Crystal record: La2YF3At6 (Cm)

This crystal was built from LaFAt2 (R3m; itself a constructed crystal) by replacing 33.3% of the La by Y in an ordered pattern.

How was it computed?
We optimised the atoms and lattice with plane-wave r2SCAN+D3(BJ) in our DFT code, keeping the symmetry. For comparison we relaxed it with the hybrid HSE06+D3(BJ) (our DFT code).

Computing times, on virtual CPUs of a shared AMD EPYC server
Method | k-points | One run
r2SCAN+D3(BJ) (our DFT code) | 4×4×3 | 2.5 min on 2 CPUs
r2SCAN+D3(BJ) (VASP) | 4×4×3 | not given
r2SCAN+rVV10 (our DFT code) | 4×4×3 | 59 s on 2 CPUs
HISS (our DFT code) | 2×2×2 | 2.7 min on 2 CPUs
HSE06+D3(BJ) (our DFT code) | 2×2×2 | 1.8 min on 2 CPUs
One run is the wall time to compute the 12-atom cell from scratch, at fixed geometry with those k-points, plus any analysis of its bands, orbitals and charges, which differs between methods. Semilocal runs correct the energies, forces and stresses of HSE06+D3(BJ) (our DFT code) for a coarse k-mesh, and a single run's time leaves them out.

Spin-orbit coupling splits the 6p bands of At by 2 eV or more, so the gaps, masses and densities of states of a method without it are rough. HSE06+D3(BJ) (our DFT code): In tests on layered crystals, this functional made a layer's own lattice about 1% too small, and put the layers about 3% too close. The HSE06+D3(BJ) k-mesh is coarse, which can put its gap about 0.05 eV off.

Where are the atoms?
data_La2YF3At6
_symmetry_space_group_name_H-M 'Cm'
_symmetry_Int_Tables_number 8
_cell_length_a 7.361
_cell_length_b 12.753
_cell_length_c 8.521
_cell_angle_alpha 90
_cell_angle_beta 106.74
_cell_angle_gamma 90
loop_
_atom_site_label
_atom_site_fract_x
_atom_site_fract_y
_atom_site_fract_z
F1 0.3411 0.3412 0.9996
F2 0.3173 0 0.999
Y1 0 0 0.9997
La1 0.4998 0.1667 0.9997
At1 0.2586 0.1643 0.2832
At2 0.7658 0 0.2827
At3 0.0695 0.1642 0.7162
At4 0.5772 0 0.7163

What is known of its stability?
At 0 K, r2SCAN+D3(BJ) finds no imaginary vibration at the zone centre. Its r2SCAN+D3(BJ) energy of mixing from LaFAt2 and YFAt2 in the R3m structure is +4 meV/atom.

What does the calculation predict?
Property | Method and value
Band gap (eV) | r2SCAN+D3(BJ) gives 2.39, HSE06+D3(BJ) gives 2.87
Formation energy (eV/atom) | r2SCAN+D3(BJ) gives −2.676, HSE06+D3(BJ) gives −2.638
Volume per atom (Å³) | r2SCAN+D3(BJ) gives 31.92, HSE06+D3(BJ) gives 30.07
Bulk modulus (GPa) | HSE06+D3(BJ) gives 33

In r2SCAN+D3(BJ) the gap is direct in this ordered cell; the valence edge is mainly At p; the conduction edge is mainly La d and La f. BEEF-vdW in the program VASP disagrees on the volume per atom, giving 34.96 Å³.